Relaxed structures: amorphous Sn41Zn39Ga20 oxide

A learned potential made each cell by melting and quenching, and DFT then relaxed it at 0 K.

A cell of the glass, with its volume free (Ga8O59Sn16Zn15), relaxed in r2SCAN+rVV10:
98
Lattice="10.6759 0 0 0 10.6759 0 0 0 10.6759" pbc="T T T"
Ga 3.707 4.498 0.205
O 6.886 3.737 0.256
Zn 8.3 7.305 0.441
O 4.218 9.921 0.42
O 4.874 5.969 0.742
O 5.396 1.793 0.9
O 1.24 2.327 0.915
Sn 4.871 8.11 0.938
Ga 10.535 9.238 0.995
O 0.131 7.155 1.056
O 9.426 4.238 1.21
Zn 7.636 0.308 1.354
O 2.902 7.728 1.648
O 9.55 0.036 1.737
Sn 9.914 2.311 1.666
Zn 4.395 0.476 1.85
O 3.867 3.741 1.911
Sn 6.185 3.13 2.144
O 8.436 6.945 2.311
O 6.161 10.2 2.281
O 7.968 2.098 2.401
Sn 10.105 5.708 2.386
Ga 2.277 2.761 2.521
Zn 4.338 5.658 2.715
O 0.938 4.346 2.762
O 0.623 9.322 2.79
O 5.612 7.656 2.932
O 2.984 1.023 2.959
O 6.1 4.909 3.019
O 10.67 1.782 3.391
Sn 1.926 7.9 3.386
Ga 10.208 10.611 3.661
O 5.842 2.186 3.911
O 8.892 4.981 3.944
Sn 7.276 6.285 3.861
O 0.426 6.677 3.911
O 3.077 6.262 3.965
Sn 6.363 9.327 4.002
O 2.626 3.29 4.343
Zn 7.648 1.628 4.391
O 8.373 10.422 4.433
Zn 3.157 0.155 4.642
Sn 1.597 4.996 4.572
Zn 4.398 2.86 4.85
O 7.431 7.992 5
O 2.456 8.938 4.999
O 5.051 10.258 5.148
Zn 0.122 2.243 5.272
O 0.354 0.347 5.384
Ga 8.718 4.455 5.712
O 6.961 5.345 5.682
O 8.617 2.564 5.844
O 0.268 4.012 5.813
Zn 8.533 9.31 6.18
O 2.864 1.26 6.347
O 1.627 6.088 6.298
O 4.413 3.732 6.527
Zn 5.245 5.415 6.637
Sn 2.247 7.923 6.8
O 4.066 7.084 6.857
O 9.346 5.574 7.031
O 0.482 9.027 7.149
Zn 4.803 10.395 7.063
Sn 1.303 0.207 7.181
O 8.026 0.065 7.478
Ga 8.671 1.762 7.587
Sn 0.528 5.098 7.673
O 2.968 9.607 7.736
O 8.494 8.205 7.845
O 10.537 1.528 7.885
Sn 3.538 2.572 7.866
Zn 7.872 6.361 7.929
O 5.802 9.122 8.085
O 5.067 1.299 8.208
O 1.891 3.631 8.238
O 5.983 6.062 8.377
Ga 4.908 7.576 8.42
O 7.688 2.964 8.609
O 1.02 6.881 8.661
Zn 10.291 8.304 8.75
O 2.187 1.12 9.008
Sn 7.482 9.503 9.094
O 10.335 4.15 9.182
O 4.465 3.497 9.511
Sn 0.724 2.472 9.588
Sn 6.123 2.151 9.719
O 3.682 7.7 9.794
Zn 2.89 10.029 9.765
O 8.252 5.824 9.862
Ga 8.7 3.983 10.095
O 7.195 0.468 10.158
Zn 6.332 5.543 10.23
O 9.172 8.92 10.304
O 1.2 9.121 10.335
O 9.531 2.069 10.396
O 6.569 8.114 10.504
Sn 1.842 7.118 10.564
O 2.072 5.174 10.664
